MgBi2N (P63/mmc)

MgBi2N was derived from MgSc2N (P63/mmc; itself a constructed crystal) by replacing Sc by Bi.

How was it computed?
The geometry is from r2SCAN (VASP, 520 eV cutoff) under symmetry constraints. Values from PBEsol (VASP) follow a separate relaxation.

Computing times, on virtual CPUs of a shared Intel Xeon server
Method | k-points | One run
r2SCAN (VASP) | 15×15×3 | not given
r2SCAN (GPAW) | 15×15×3 | 6.1 min on 8 CPUs
PBEsol (VASP) | 15×15×3 | not given
MVS (VASP) | 15×15×3 | not given
LAK (VASP) | 15×15×3 | not given
HSE06 (VASP) | 12×12×2 | not given
One run is the wall time to compute the 8-atom cell from scratch, at fixed geometry with those k-points, plus any analysis of its bands, orbitals and charges, which differs between methods. HSE06 (VASP) takes its exact exchange from every second k-point along each axis.

A machine-learned potential finds that this structure, once disturbed, distorts and gains at least 153 meV per atom. The density of states is a broadened average over interpolated bands, and can be 20% or more from the value at the Fermi level itself.

Where are the atoms?
The crystal is hexagonal (P63/mmc). Its primitive cell in JSON:
{"lattice_angstrom": [[-1.7409, 3.0153, 0.0], [-1.7409, -3.0153, 0.0], [0.0, 0.0, 16.7663]], "species": ["N", "N", "Mg", "Mg", "Bi", "Bi", "Bi", "Bi"], "fractional": [[0.0, 0.0, 0.0], [0.0, 0.0, 0.5], [0.3333, 0.6667, 0.25], [0.6667, 0.3333, 0.75], [0.3333, 0.6667, 0.5936], [0.6667, 0.3333, 0.4064], [0.6667, 0.3333, 0.0936], [0.3333, 0.6667, 0.9064]]}

What does the calculation predict?
Property | Method and value
Formation energy (eV/atom) | r2SCAN gives 0.566, PBEsol gives 0.417
Volume per atom (Å³) | r2SCAN gives 22.00, PBEsol gives 21.62
Density of states at E_F (states/eV per atom) | r2SCAN gives 0.38, PBEsol gives 0.40

It has no band gap in r2SCAN, and the states at the Fermi level are mainly Bi p and N p. It has none in HSE06 either. With 19×19×4 k-points in place of 15×15×3, r2SCAN gives a density of states at E_F of 0.45 states/eV per atom.

What is known of its stability?
At 0 K, the machine-learned potential SevenNet-0 finds it unstable, with imaginary vibration at the zone centre (down to 350i cm⁻¹). In r2SCAN it is unstable against its elements.